Relaxed point defects in Ti4MoGe3 (P6322)

Each is one defect in a periodic cell, named by the atoms that it adds and removes. Nearby atoms may have rearranged, and its site needn't be the most stable one. Unless it was free, the lattice is the bulk crystal's, which may come from another functional.

One interstitial O atom (Ge18Mo6OTi24), relaxed in r2SCAN with the lattice free:
49
Lattice="3.7659 -6.5227 -5.143 -7.5318 0 -5.143 3.7659 6.5227 -5.1431" pbc="T T T"
Ge -1.523 -2.546 -12.895
Ge 2.929 0.029 -12.895
Ge -1.527 2.598 -12.895
Ti 0.863 -1.53 -12.829
Ti -1.841 0.023 -12.829
Ti 0.856 1.588 -12.829
O -0.041 0.027 -11.582
Ge -2.335 -3.95 -10.276
Ge 1.442 -2.546 -10.268
Ti -0.944 -1.53 -10.334
Ge -3.01 0.029 -10.268
Ti 1.76 0.023 -10.334
Ge 4.551 0.029 -10.276
Ti -0.937 1.588 -10.334
Ge 1.446 2.598 -10.268
Ge -2.338 4.002 -10.276
Mo -0.036 -4.324 -9.01
Ti -3.808 -2.146 -9.01
Ti 3.725 -2.149 -9.01
Mo -3.811 2.198 -9.01
Mo 3.725 2.207 -9.01
Ti -0.039 4.376 -9.01
Ge 2.263 -3.961 -7.715
Ge -1.509 -2.52 -7.744
Ti 0.899 -1.599 -7.734
Ge -4.646 0.026 -7.715
Ti -1.919 0.026 -7.734
Ge 2.9 0.029 -7.744
Ti 0.898 1.654 -7.734
Ge -1.512 2.573 -7.744
Ge 2.261 4.015 -7.715
Ti -0.056 -4.33 -6.438
Mo -3.806 -2.158 -6.438
Mo 3.734 -2.142 -6.438
Ti -3.806 2.219 -6.438
Ti 3.741 2.192 -6.438
Mo -0.049 4.381 -6.438
Ge 1.424 -2.507 -5.162
Ti -0.977 -1.595 -5.154
Ge -2.967 0.026 -5.162
Ti 1.832 0.027 -5.154
Ti -0.977 1.649 -5.154
Ge 1.422 2.562 -5.162
Ti 2.787 -4.869 -5.143
Ti -5.694 0.026 -5.143
Ti 2.785 4.923 -5.143
Ti 0.896 -1.595 -2.58
Ti -1.913 0.027 -2.58
Ti 0.895 1.649 -2.58
